Relaxed point defects in Ga2ZnSiN4 (Pmn21)

Each is one defect in a periodic cell, named by the atoms that it adds and removes. Nearby atoms may have rearranged, and its site needn't be the most stable one. Unless it was free, the lattice is the bulk crystal's, which may come from another functional.

Ga in place of one N atom (Ga17N31Si8Zn8, charge +6), loosely relaxed in r2SCAN:
64
Lattice="6.3091 5.3704 -5.1044 6.3091 -5.3704 -5.1044 -6.3091 5.3704 -5.1044" pbc="T T T"
N 6.318 4.119 -13.645
Ga 4.735 3.553 -12.734
Ga 7.892 3.555 -12.716
Si 3.179 6.351 -12.712
N 9.428 0.991 -10.973
N 3.194 6.456 -10.984
N 3.18 0.99 -10.93
N 1.448 8.939 -10.86
N 4.91 3.622 -10.817
N 7.74 3.62 -10.793
N 6.298 0.784 -10.716
N 1.433 3.662 -10.725
Ga 1.544 1.779 -10.379
Zn 3.272 4.598 -10.298
Ga 7.886 1.792 -10.16
Si 6.316 4.395 -10.189
Ga 1.573 7.125 -10.179
Ga 4.709 1.839 -10.146
Zn -0.084 0.608 -8.547
N -0.025 4.423 -8.485
N 6.314 4.365 -8.451
N 6.309 -0.977 -8.416
Ga 1.705 3.754 -8.318
N -1.655 1.824 -8.208
N 4.513 1.773 -8.232
N 8.087 1.77 -8.248
N 3.251 4.701 -8.204
N -1.75 7.111 -8.226
N 1.741 7.112 -8.243
N 3.114 -0.689 -8.13
N 9.504 -0.698 -8.135
N 1.612 1.83 -8.14
Ga -1.648 3.762 -7.753
Ga 4.735 3.598 -7.662
Ga 7.888 3.594 -7.674
Zn 0.009 6.285 -7.651
Ga 4.685 -1.711 -7.61
Ga 7.927 -1.685 -7.617
Si 3.122 0.972 -7.586
Zn 6.315 0.961 -7.622
Si -3.119 6.319 -7.562
Si 3.136 6.33 -7.612
Ga 0.083 2.079 -6.837
N -0.955 3.419 -5.86
N 3.12 1.066 -5.849
N 4.871 -1.713 -5.7
N 4.863 3.563 -5.747
N 6.302 0.775 -5.631
N 6.276 -4.693 -5.538
N 0.008 0.772 -5.468
Ga 4.683 -3.525 -5.172
Si 6.313 4.272 -5.182
Zn 3.147 -0.888 -5.109
Si 6.264 -0.862 -5.132
Ga 4.741 1.763 -5.055
Zn -3.418 4.612 -4.978
Zn 3.438 4.65 -4.987
Ga -1.639 1.745 -4.904
Si -0.231 4.654 -4.94
Ga 1.676 1.358 -4.744
N 3.103 -0.679 -3.058
N -1.742 1.817 -3.032
N 1.721 1.793 -2.948
Zn -0.06 0.83 -2.508

Ga in place of one N atom (Ga17N31Si8Zn8, charge -2), loosely relaxed in r2SCAN:
64
Lattice="6.3091 5.3704 -5.1044 6.3091 -5.3704 -5.1044 -6.3091 5.3704 -5.1044" pbc="T T T"
N 6.32 4.336 -13.56
Ga 4.748 3.574 -12.738
Ga 7.88 3.582 -12.726
Si 3.184 6.346 -12.72
N 9.519 1.127 -11.054
N 3.156 1 -11.007
N 3.156 6.476 -11
N 1.406 3.632 -10.911
N 4.851 3.588 -10.811
N 7.701 3.56 -10.791
N 1.445 8.993 -10.818
N 6.178 0.846 -10.697
Ga 1.557 1.78 -10.311
Zn 3.141 4.558 -10.337
Ga 7.864 1.683 -10.218
Ga 4.652 1.814 -10.156
Si 6.269 4.358 -10.192
Ga 1.561 7.156 -10.193
Si 0.045 9.795 -10.197
N -0.02 4.378 -8.555
N 6.302 4.302 -8.452
N 6.188 -0.916 -8.372
N 1.739 1.694 -8.393
N 8.065 1.746 -8.267
N 3.23 4.715 -8.339
N -1.763 7.118 -8.27
N 1.726 7.123 -8.251
N 3.112 -0.755 -8.17
N -1.708 1.785 -8.246
N 4.524 1.781 -8.221
N 9.55 -0.686 -8.044
Ga 7.884 -1.76 -7.871
Ga 1.626 3.602 -7.847
Si 3.118 0.914 -7.654
Ga 7.903 3.59 -7.658
Si 3.177 6.32 -7.688
Ga 4.678 -1.761 -7.625
Zn 0.041 0.877 -7.649
Zn 6.289 0.927 -7.633
Ga -1.538 3.627 -7.636
Ga 4.669 3.63 -7.633
Zn -0.007 6.189 -7.638
Si -3.158 6.278 -7.63
N 3.189 0.853 -5.918
N 4.896 -1.761 -5.714
Ga 1.667 3.638 -5.66
N 5.003 3.589 -5.723
N -1.537 3.661 -5.689
N 6.292 -4.655 -5.618
N -0.07 0.612 -5.632
N 6.305 0.773 -5.621
Si 6.31 -0.912 -5.172
Ga 4.773 -3.566 -5.087
Zn 3.151 -0.946 -5.089
Ga -1.529 1.803 -5.107
Ga 4.677 1.771 -5.116
Zn -3.205 4.527 -5.077
Ga 1.544 1.56 -5.04
Si -0.156 4.548 -5.033
Zn 3.457 4.667 -4.979
N -1.718 1.788 -3.172
N 3.168 -0.753 -3.062
N 1.694 1.648 -3.05
Zn -0.049 0.819 -2.547

Ga in place of one N atom (Ga17N31Si8Zn8, charge -4), loosely relaxed in r2SCAN:
64
Lattice="6.3091 5.3704 -5.1044 6.3091 -5.3704 -5.1044 -6.3091 5.3704 -5.1044" pbc="T T T"
N 6.435 4.339 -13.516
Ga 4.792 3.666 -12.755
Si 3.156 6.297 -12.752
Ga 8.238 3.613 -12.624
N 3.156 1.101 -11.128
N 9.465 0.964 -10.975
N 3.157 6.407 -11.028
N 1.408 8.934 -10.866
N 1.486 3.691 -10.825
N 4.827 3.691 -10.826
N 6.259 0.704 -10.723
N 7.541 3.465 -10.703
Ga 1.568 1.832 -10.343
Ga 4.744 1.831 -10.344
Ga 7.839 1.684 -10.185
Si 0.062 4.432 -10.163
Si 6.251 4.432 -10.163
Zn 3.157 4.554 -10.155
Ga 1.61 7.139 -10.186
Si 0.094 9.812 -10.151
N 3.154 -0.542 -8.678
N 4.632 1.877 -8.451
N 6.187 -1.032 -8.412
N 1.679 1.877 -8.449
N 0.029 4.385 -8.418
N 6.283 4.384 -8.418
N 1.729 7.07 -8.277
N 9.465 -0.732 -8.165
N -1.718 1.71 -8.247
N 8.031 1.71 -8.248
N -1.665 7.184 -8.174
N 3.156 4.642 -8.113
Si 3.156 1.01 -8.023
Ga 7.829 -1.705 -7.651
Ga -1.547 3.572 -7.694
Ga 7.86 3.572 -7.694
Zn 0.125 0.843 -7.624
Zn 6.186 0.843 -7.624
Ga 1.594 3.593 -7.587
Ga 4.718 3.593 -7.587
Zn 0.034 6.241 -7.638
Si 3.156 6.334 -7.627
Ga 4.383 -1.758 -7.518
Ga 3.157 0.858 -5.893
N -1.404 3.564 -5.762
N 6.364 -4.666 -5.619
N 5.083 -1.906 -5.597
N -0.112 0.714 -5.599
N 6.424 0.714 -5.599
N 1.34 3.695 -5.646
N 4.972 3.696 -5.645
Zn -3.153 4.524 -5.422
Ga 4.784 -3.687 -5.08
Zn 3.156 -1.198 -5.108
Ga -1.606 1.769 -5.081
Zn 3.155 4.424 -5.1
Ga 1.43 1.821 -5.022
Ga 4.882 1.822 -5.022
Si -0.09 4.442 -5.046
N -1.725 1.699 -3.171
N 1.669 1.814 -3.07
N 3.156 -0.767 -2.99
Si 3.156 0.98 -2.641
Zn -0.029 0.869 -2.534

Ga in place of one N atom (Ga17N31Si8Zn8, charge +3, atomic moments summing to 0.7 μB), loosely relaxed in r2SCAN:
64
Lattice="6.3091 5.3704 -5.1044 6.3091 -5.3704 -5.1044 -6.3091 5.3704 -5.1044" pbc="T T T"
N 6.317 4.373 -13.554
Ga 7.877 3.608 -12.754
Ga 4.718 3.663 -12.774
Si 3.157 6.322 -12.743
N 9.47 1.01 -11.001
N 3.147 6.399 -11.004
N 6.391 0.703 -10.763
N 7.75 3.637 -10.789
N 1.411 3.674 -10.817
N 4.907 3.685 -10.846
N 1.383 8.965 -10.79
N 3.165 1.012 -10.731
Ga 4.99 1.887 -10.354
Ga 1.362 1.872 -10.32
Ga 7.918 1.743 -10.187
Si -0.006 4.46 -10.178
Zn 3.162 4.532 -10.191
Si 6.313 4.468 -10.185
Ga 1.582 7.122 -10.181
Si -0.02 9.797 -10.183
Si 3.206 0.974 -8.85
N 6.303 4.364 -8.45
N 6.312 -1.001 -8.447
N 4.636 1.793 -8.406
N 0.017 4.343 -8.445
N 1.772 1.767 -8.31
N 8.048 1.77 -8.253
N 9.464 -0.707 -8.177
N -1.727 1.766 -8.243
N 3.161 4.651 -8.158
N 1.751 7.156 -8.247
N 3.165 -0.6 -8.058
N -1.738 7.132 -8.148
Ga 4.714 3.607 -7.656
Zn 0.051 6.213 -7.68
Ga 4.748 -1.751 -7.633
Ga 7.906 -1.7 -7.643
Zn 0.004 0.864 -7.64
Zn 6.309 0.868 -7.647
Ga -1.52 3.575 -7.611
Ga 1.612 3.615 -7.639
Ga 7.832 3.576 -7.622
Si 3.158 6.32 -7.633
Si -3.151 6.309 -7.549
Ga 3.025 0.721 -6.443
N 4.869 -1.739 -5.673
N -1.384 3.599 -5.675
N 1.432 3.574 -5.682
N 4.882 3.586 -5.697
N 6.252 -4.657 -5.626
N -0.052 0.749 -5.594
N 6.336 0.739 -5.601
Zn -3.158 4.273 -5.327
Ga 4.71 -3.624 -5.075
Ga -1.605 1.757 -5.068
Si 0.026 4.43 -5.078
Zn 3.156 4.508 -5.102
Ga 4.822 1.77 -5.017
Ga 1.418 1.789 -4.932
Zn 3.159 -1.164 -4.827
N -1.747 1.793 -3.133
N 1.731 1.765 -3.003
N 3.158 -0.74 -2.894
Zn -0.061 0.844 -2.542

Ga in place of one N atom (Ga17N31Si8Zn8, charge +1, atomic moments summing to 0.8 μB), loosely relaxed in r2SCAN:
64
Lattice="6.3091 5.3704 -5.1044 6.3091 -5.3704 -5.1044 -6.3091 5.3704 -5.1044" pbc="T T T"
N 6.31 4.26 -13.599
Ga 4.722 3.559 -12.738
Ga 7.898 3.555 -12.74
Si 3.157 6.307 -12.73
N 3.126 0.99 -11.011
N 9.491 0.98 -11.022
N 3.117 6.403 -10.994
N 4.837 3.449 -10.802
N 7.796 3.438 -10.803
N 1.424 3.645 -10.789
N 1.421 8.962 -10.836
N 6.308 0.74 -10.714
Ga 1.603 1.815 -10.254
Ga 7.914 1.649 -10.18
Ga 4.706 1.658 -10.177
Si 6.322 4.121 -10.24
Si -0.001 4.443 -10.181
Zn 3.198 4.524 -10.205
Ga 1.536 7.126 -10.198
N 6.309 -1.017 -8.453
N 6.309 4.315 -8.494
N -0.002 4.352 -8.445
Zn -0.018 0.854 -8.272
N -1.757 1.789 -8.27
N -1.737 7.104 -8.26
N 1.736 7.102 -8.265
N 4.558 1.731 -8.243
N 8.049 1.73 -8.245
N 1.734 1.776 -8.246
N 3.169 4.634 -8.184
N 3.124 -0.73 -8.135
N 9.493 -0.728 -8.136
Ga 4.71 3.582 -7.67
Ga 7.907 3.582 -7.668
Si 3.15 6.29 -7.651
Ga 4.725 -1.722 -7.622
Ga 7.894 -1.717 -7.614
Si 3.145 0.933 -7.619
Zn 6.306 0.862 -7.646
Ga -1.595 3.643 -7.643
Ga 1.588 3.639 -7.638
Zn 0 6.23 -7.641
Si -3.15 6.295 -7.64
Ga 0.006 0.818 -5.856
N 3.191 1.031 -5.883
N 4.887 -1.726 -5.693
N 4.889 3.59 -5.732
N -1.483 3.778 -5.702
N 1.477 3.768 -5.698
N 6.307 -4.642 -5.558
N 6.308 0.724 -5.615
Ga 4.697 -3.554 -5.161
Zn 3.115 -0.849 -5.099
Ga 4.773 1.756 -5.089
Si 6.309 4.378 -5.141
Zn -3.233 4.548 -5.066
Si -0.002 4.469 -5.088
Zn 3.23 4.542 -5.07
Ga -1.769 2.012 -5.031
Ga 1.774 2.007 -5.006
N 3.135 -0.729 -3.076
N -1.751 1.794 -3.107
N 1.753 1.801 -3.089
Zn 0.001 0.864 -2.615

Ga in place of one N atom (Ga17N31Si8Zn8, charge +5, atomic moments summing to 0.6 μB), loosely relaxed in r2SCAN:
64
Lattice="6.3091 5.3704 -5.1044 6.3091 -5.3704 -5.1044 -6.3091 5.3704 -5.1044" pbc="T T T"
N 6.302 4.265 -13.591
Ga 4.717 3.555 -12.772
Ga 7.885 3.572 -12.753
N 9.424 0.984 -11.013
N 3.151 6.448 -11.029
N 3.172 0.996 -10.932
N 4.921 3.626 -10.848
N 7.746 3.62 -10.82
N 1.408 8.964 -10.832
N 6.293 0.778 -10.715
N 1.428 3.621 -10.697
Ga 1.507 1.703 -10.291
Zn 3.287 4.604 -10.35
Ga 4.707 1.844 -10.159
Ga 7.886 1.79 -10.187
Si 6.328 4.403 -10.22
Ga 1.552 7.136 -10.198
Ga 1.753 3.74 -8.458
N -0.029 4.369 -8.462
N 6.319 4.391 -8.487
N 6.302 -0.994 -8.401
N -1.758 1.77 -8.281
N 8.022 1.773 -8.264
N 3.275 4.708 -8.251
N 1.721 7.114 -8.26
N 3.133 -0.702 -8.162
N 9.451 -0.725 -8.156
N 1.654 1.809 -8.168
N 4.532 1.788 -8.238
N -1.748 7.102 -8.234
Zn -0.153 0.685 -7.849
Ga -1.668 3.626 -7.761
Si 9.432 0.97 -7.659
Ga 4.756 3.619 -7.651
Ga 7.869 3.605 -7.66
Zn 0.003 6.244 -7.652
Si 3.138 6.333 -7.651
Ga 4.678 -1.75 -7.618
Ga 7.91 -1.734 -7.606
Zn 6.298 0.943 -7.617
Si 3.149 0.955 -7.613
Si -3.119 6.296 -7.562
Ga 0.575 2.614 -6.526
N 3.164 1.006 -5.869
N -1.143 3.489 -5.815
N 4.868 -1.768 -5.705
N 4.88 3.582 -5.72
N 6.264 -4.672 -5.59
N 6.297 0.741 -5.618
N 0.02 0.788 -5.632
Ga 4.709 -3.605 -5.128
Zn 3.16 -0.928 -5.102
Si 6.243 -0.903 -5.128
Ga 4.753 1.764 -5.066
Si 6.299 4.386 -5.116
Ga -1.635 1.726 -5.007
Zn -3.336 4.559 -5.037
Zn 3.359 4.615 -5.029
Si -0.236 4.649 -4.927
Ga 1.714 1.362 -4.774
N 3.119 -0.707 -3.051
N -1.747 1.804 -3.115
N 1.723 1.76 -2.975
Zn -0.07 0.842 -2.506

Ga in place of one N atom (Ga17N31Si8Zn8, charge -1, atomic moments summing to 0.7 μB), loosely relaxed in r2SCAN:
64
Lattice="6.3091 5.3704 -5.1044 6.3091 -5.3704 -5.1044 -6.3091 5.3704 -5.1044" pbc="T T T"
N 6.305 4.337 -13.565
Ga 4.732 3.575 -12.75
Ga 7.876 3.588 -12.74
Si 3.166 6.341 -12.737
N 3.159 0.999 -10.997
N 9.488 1.068 -11.042
N 3.163 6.461 -11.014
N 1.404 3.618 -10.883
N 4.857 3.621 -10.827
N 7.708 3.581 -10.803
N 1.437 8.983 -10.818
N 6.178 0.874 -10.689
Ga 1.551 1.756 -10.296
Zn 3.143 4.558 -10.335
Ga 7.854 1.727 -10.216
Ga 4.647 1.843 -10.161
Si 6.281 4.387 -10.2
Ga 1.567 7.146 -10.194
Si 0.037 9.788 -10.2
N 6.308 4.311 -8.461
N -0.021 4.375 -8.548
N 6.192 -0.918 -8.354
N 1.734 1.695 -8.378
N -1.717 1.768 -8.253
N 8.055 1.754 -8.271
N 3.242 4.713 -8.342
N -1.763 7.117 -8.27
N 1.724 7.122 -8.251
N 3.112 -0.753 -8.181
N 4.525 1.784 -8.227
N 9.493 -0.706 -8.101
Ga 1.65 3.613 -7.902
Ga 7.849 -1.781 -7.788
Si 3.122 0.914 -7.657
Ga 4.687 3.626 -7.653
Ga 7.903 3.595 -7.658
Si 3.169 6.315 -7.692
Ga 4.666 -1.759 -7.624
Zn 0.033 0.871 -7.649
Zn 6.286 0.935 -7.628
Ga -1.537 3.617 -7.64
Zn -0.008 6.193 -7.636
Si -3.15 6.275 -7.619
N 3.206 0.851 -5.918
N 4.888 -1.774 -5.713
Ga 1.63 3.633 -5.707
N 4.966 3.584 -5.725
N -1.476 3.654 -5.688
N 6.282 -4.665 -5.622
N -0.031 0.658 -5.619
N 6.313 0.76 -5.621
Si 6.3 -0.921 -5.164
Ga 4.764 -3.575 -5.093
Zn 3.155 -0.947 -5.082
Ga 4.701 1.747 -5.114
Ga -1.532 1.796 -5.1
Zn -3.188 4.514 -5.089
Ga 1.612 1.55 -5.004
Si -0.154 4.602 -4.997
Zn 3.489 4.682 -4.977
N -1.726 1.789 -3.163
N 3.172 -0.755 -3.053
N 1.699 1.653 -3.037
Zn -0.052 0.818 -2.549

Ga in place of one Zn atom (Ga17N32Si8Zn7, charge +1), relaxed in r2SCAN:
64
Lattice="6.3091 5.3704 -5.1044 6.3091 -5.3704 -5.1044 -6.3091 5.3704 -5.1044" pbc="T T T"
N 6.309 4.352 -13.57
Ga 4.728 3.599 -12.785
Ga 7.893 3.606 -12.762
N 3.155 1.021 -11.017
N 9.464 1.01 -11.03
N 3.155 6.327 -10.993
N 1.481 3.648 -10.795
N 4.828 3.648 -10.795
N 7.702 3.605 -10.817
N 1.422 8.981 -10.82
N 6.304 0.736 -10.722
Ga 1.575 1.752 -10.203
Ga 4.735 1.752 -10.203
Ga 7.879 1.763 -10.209
Si 0.002 4.445 -10.199
Si 6.307 4.445 -10.199
Ga 3.154 4.525 -10.23
Ga 1.554 7.154 -10.204
N 6.311 -1.018 -8.466
N 0.005 4.353 -8.463
N 6.305 4.353 -8.463
N -1.74 1.756 -8.257
N 1.739 1.759 -8.262
N 4.571 1.759 -8.262
N 8.05 1.755 -8.256
N 3.155 4.644 -8.252
N -1.735 7.129 -8.261
N 1.734 7.129 -8.266
N 3.155 -0.733 -8.17
N 9.464 -0.736 -8.167
Ga 4.726 -1.765 -7.658
Ga 7.891 -1.772 -7.681
Zn 0.001 0.86 -7.663
Si 3.155 0.934 -7.652
Zn 6.309 0.86 -7.663
Si 9.465 0.93 -7.667
Ga -1.587 3.607 -7.664
Ga 1.574 3.593 -7.651
Ga 4.737 3.594 -7.651
Ga 7.897 3.607 -7.663
Zn -0.001 6.232 -7.659
Si 3.156 6.324 -7.666
N 3.155 1.016 -5.91
N 4.917 -1.765 -5.714
N -1.421 3.612 -5.716
N 1.421 3.617 -5.715
N 4.889 3.616 -5.715
N 6.315 -4.635 -5.618
N -0.003 0.733 -5.621
N 6.313 0.733 -5.621
Ga 4.74 -3.607 -5.105
Zn 3.155 -0.863 -5.116
Ga -1.554 1.785 -5.101
Ga 1.573 1.767 -5.105
Ga 4.736 1.767 -5.106
Si -0.002 4.435 -5.106
Si 6.312 4.435 -5.106
Zn -3.154 4.51 -5.107
Zn 3.155 4.509 -5.111
N -1.732 1.759 -3.162
N 1.735 1.758 -3.157
N 3.155 -0.73 -3.075
Zn 0.002 0.861 -2.555
Si 3.155 0.936 -2.553

Ga in place of one Si atom (Ga17N32Si7Zn8, charge -1), relaxed in r2SCAN:
64
Lattice="6.3091 5.3704 -5.1044 6.3091 -5.3704 -5.1044 -6.3091 5.3704 -5.1044" pbc="T T T"
N 6.31 4.348 -13.573
Ga 4.722 3.608 -12.762
Ga 7.899 3.608 -12.762
Si 3.157 6.31 -12.761
N 3.178 0.991 -11.022
N 9.444 0.991 -11.022
N 3.153 6.395 -11.019
N 1.544 3.543 -10.86
N 4.901 3.613 -10.82
N 7.721 3.613 -10.82
N 1.429 9.017 -10.821
N 6.31 0.733 -10.699
Ga 1.591 1.761 -10.218
Ga 4.738 1.77 -10.213
Ga 7.883 1.77 -10.214
Ga 0.002 4.45 -10.208
Si 6.311 4.428 -10.21
Zn 3.154 4.504 -10.216
Ga 1.567 7.166 -10.217
N 6.31 4.347 -8.467
N 6.311 -1.027 -8.449
N -1.733 1.753 -8.26
N 1.735 1.752 -8.259
N 4.562 1.767 -8.274
N 8.059 1.767 -8.274
N 0.001 4.369 -8.312
N -1.741 7.139 -8.266
N 1.743 7.139 -8.265
N 3.151 -0.722 -8.181
N 9.47 -0.723 -8.182
N 3.151 4.633 -8.173
Ga 4.712 -1.784 -7.656
Ga 7.909 -1.784 -7.656
Zn 0.001 0.863 -7.669
Si 3.155 0.94 -7.656
Zn 6.31 0.869 -7.665
Ga 4.721 3.605 -7.658
Ga 7.899 3.606 -7.658
Zn 0.001 6.235 -7.652
Si -3.146 6.298 -7.657
Si 3.149 6.299 -7.658
Ga -1.576 3.599 -7.633
Ga 1.578 3.599 -7.633
N 3.159 1.025 -5.914
N 4.768 -1.827 -5.755
N 6.311 0.889 -5.675
N -1.421 3.598 -5.677
N 1.424 3.598 -5.678
N 4.883 3.647 -5.716
N 6.311 -4.634 -5.617
N 0.001 0.723 -5.624
Ga 4.721 -3.609 -5.114
Zn 3.158 -0.867 -5.111
Ga -1.571 1.754 -5.103
Ga 1.574 1.754 -5.104
Ga 4.746 1.796 -5.113
Si 0.002 4.428 -5.089
Si 6.311 4.443 -5.108
Zn -3.148 4.51 -5.105
Zn 3.15 4.51 -5.106
N -1.738 1.735 -3.168
N 1.742 1.735 -3.168
N 3.161 -0.737 -3.069
Zn 0.001 0.861 -2.552

Si in place of one N atom (Ga16N31Si9Zn8, charge +1, atomic moments summing to 1.3 μB), loosely relaxed in r2SCAN:
64
Lattice="6.3091 5.3704 -5.1044 6.3091 -5.3704 -5.1044 -6.3091 5.3704 -5.1044" pbc="T T T"
N 6.304 4.345 -13.572
Ga 4.739 3.581 -12.754
Ga 7.876 3.593 -12.752
Si 3.154 6.341 -12.742
N 3.155 1.004 -11.015
N 9.471 1.044 -11.033
N 3.151 6.433 -11.015
N 1.405 3.612 -10.831
N 4.875 3.604 -10.828
N 7.716 3.6 -10.812
N 1.437 8.98 -10.817
N 6.24 0.801 -10.697
Ga 1.55 1.74 -10.286
Zn 3.163 4.548 -10.315
Ga 4.675 1.812 -10.182
Ga 7.865 1.76 -10.204
Si 6.285 4.387 -10.203
Ga 1.566 7.143 -10.195
Si 0.036 9.792 -10.206
N 6.317 4.337 -8.467
N -0.011 4.367 -8.505
N 1.731 1.696 -8.358
N 6.219 -0.948 -8.343
N -1.729 1.769 -8.253
N 8.045 1.759 -8.267
N 3.228 4.689 -8.302
N -1.751 7.126 -8.271
N 1.724 7.123 -8.251
N 3.128 -0.748 -8.171
N 4.54 1.776 -8.246
N 9.474 -0.716 -8.121
Ga 1.663 3.585 -7.984
Ga 7.858 -1.753 -7.686
Zn 0.007 0.863 -7.671
Si 3.135 0.918 -7.676
Ga 4.718 3.619 -7.668
Ga 7.9 3.6 -7.656
Zn -0.006 6.217 -7.651
Si 3.16 6.314 -7.688
Ga 4.667 -1.771 -7.613
Zn 6.293 0.933 -7.623
Ga -1.563 3.615 -7.644
Si -3.14 6.291 -7.637
N 3.172 0.945 -5.92
N 4.874 -1.757 -5.697
N -1.458 3.63 -5.686
Si 1.633 3.643 -5.746
N 4.949 3.589 -5.73
N 6.283 -4.658 -5.629
N -0.042 0.681 -5.629
N 6.308 0.75 -5.615
Ga 4.758 -3.572 -5.09
Zn 3.153 -0.926 -5.087
Si 6.292 -0.918 -5.135
Ga -1.573 1.778 -5.091
Ga 4.732 1.757 -5.104
Zn -3.194 4.517 -5.092
Ga 1.578 1.452 -4.996
Zn 3.507 4.696 -4.973
Si -0.193 4.566 -4.949
N -1.732 1.781 -3.155
N 3.162 -0.737 -3.064
N 1.713 1.723 -3.098
Zn -0.048 0.831 -2.545

Si in place of one N atom (Ga16N31Si9Zn8, charge +3), loosely relaxed in r2SCAN:
64
Lattice="6.3091 5.3704 -5.1044 6.3091 -5.3704 -5.1044 -6.3091 5.3704 -5.1044" pbc="T T T"
N 6.29 4.403 -13.565
Ga 7.914 3.624 -12.911
Ga 4.732 3.662 -12.734
N 9.465 1.041 -11.043
N 3.156 1.108 -10.994
N 3.155 6.424 -11.032
N 7.98 3.936 -10.866
N 6.306 0.743 -10.753
N 1.315 3.658 -10.819
N 4.999 3.657 -10.819
N 1.359 8.983 -10.782
Ga 7.852 1.676 -10.271
Ga 1.555 1.82 -10.232
Ga 4.756 1.821 -10.231
Zn 3.156 4.537 -10.233
Si 6.37 4.533 -10.206
Ga 1.569 7.159 -10.203
N 6.331 -0.967 -8.461
N 3.156 -0.822 -8.475
N 0.002 4.383 -8.479
N 6.31 4.384 -8.479
N 1.739 1.766 -8.29
N 4.573 1.766 -8.289
N -1.766 1.851 -8.326
N 8.077 1.851 -8.326
N 1.726 7.132 -8.26
N 9.465 -0.689 -8.166
N 3.156 4.655 -8.205
N -1.725 7.179 -8.189
Si 3.156 0.825 -7.921
Ga 4.707 -1.747 -7.806
Zn 0.019 0.904 -7.679
Zn 6.292 0.904 -7.678
Si 9.465 0.97 -7.666
Ga 1.608 3.611 -7.687
Ga 4.704 3.611 -7.686
Zn -0.001 6.252 -7.678
Si 3.156 6.315 -7.692
Ga 7.89 -1.708 -7.629
Si -3.153 6.361 -7.616
Ga -1.472 3.653 -7.549
Ga 7.784 3.654 -7.549
N 4.643 -1.438 -5.761
Si 3.157 -0.119 -5.837
N -1.356 3.612 -5.677
N 1.467 3.618 -5.722
N 4.844 3.617 -5.722
N 6.314 -4.628 -5.649
N 0.038 0.812 -5.64
N 6.274 0.812 -5.639
Zn -3.153 4.519 -5.324
Ga 4.769 -3.69 -5.168
Si 6.252 -0.838 -5.102
Ga -1.567 1.788 -5.099
Si 0.041 4.442 -5.094
Si 6.27 4.441 -5.093
Zn 3.157 4.525 -5.095
Ga 1.552 1.838 -4.979
Ga 4.756 1.834 -4.979
Zn 3.154 -1.971 -4.334
N -1.723 1.762 -3.156
N 1.728 1.808 -3.086
N 3.156 -0.729 -2.845
Zn 0.002 0.882 -2.573

Si in place of one N atom (Ga16N31Si9Zn8, charge +5), loosely relaxed in r2SCAN:
64
Lattice="6.3091 5.3704 -5.1044 6.3091 -5.3704 -5.1044 -6.3091 5.3704 -5.1044" pbc="T T T"
N 6.275 4.429 -13.565
Ga 7.801 3.581 -12.878
Ga 4.706 3.661 -12.76
Si 3.156 6.337 -12.76
N 9.465 1.031 -11.041
N 3.156 1.105 -10.968
N 3.155 6.417 -11.029
N 6.306 0.742 -10.769
N 1.321 3.663 -10.842
N 4.992 3.663 -10.842
N 7.952 3.805 -10.826
N 1.39 8.996 -10.726
Ga 7.85 1.677 -10.281
Ga 1.515 1.847 -10.287
Ga 4.797 1.847 -10.287
Zn 3.156 4.531 -10.248
Si 6.365 4.512 -10.205
Ga 1.575 7.134 -10.21
N 6.346 -0.942 -8.461
N -0.002 4.402 -8.479
N 6.313 4.402 -8.478
N 1.698 1.829 -8.304
N 4.614 1.829 -8.304
N -1.766 1.858 -8.318
N 8.078 1.858 -8.318
N -1.742 7.17 -8.253
N 1.732 7.151 -8.271
N 9.465 -0.681 -8.184
N 3.156 4.681 -8.219
Si 3.157 1.062 -8.094
Ga 4.82 -1.79 -7.775
N 3.156 -0.632 -7.818
Ga 7.915 -1.709 -7.656
Zn -0.015 0.912 -7.68
Zn 6.327 0.911 -7.68
Ga 1.601 3.686 -7.684
Ga 4.711 3.686 -7.684
Zn -0.013 6.263 -7.696
Si 3.156 6.332 -7.683
Si -3.153 6.359 -7.635
Ga -1.441 3.652 -7.523
Ga 7.752 3.652 -7.522
Si 3.158 -0.499 -6.008
N 6.314 -4.628 -5.664
N 4.671 -1.567 -5.723
N 0.034 0.785 -5.657
N 6.278 0.785 -5.656
N 1.449 3.618 -5.736
N 4.863 3.618 -5.736
N -1.388 3.626 -5.622
Zn -3.153 4.509 -5.455
Ga 4.77 -3.689 -5.176
Si 6.257 -0.859 -5.101
Ga -1.573 1.764 -5.106
Si 0.041 4.456 -5.092
Zn 3.156 4.519 -5.104
Si 6.27 4.457 -5.091
Ga 1.508 1.829 -5.043
Ga 4.801 1.827 -5.044
Zn 3.152 -2.063 -4.188
N -1.729 1.781 -3.167
N 1.745 1.799 -3.148
N 3.156 -0.731 -2.801
Zn 0.015 0.893 -2.59
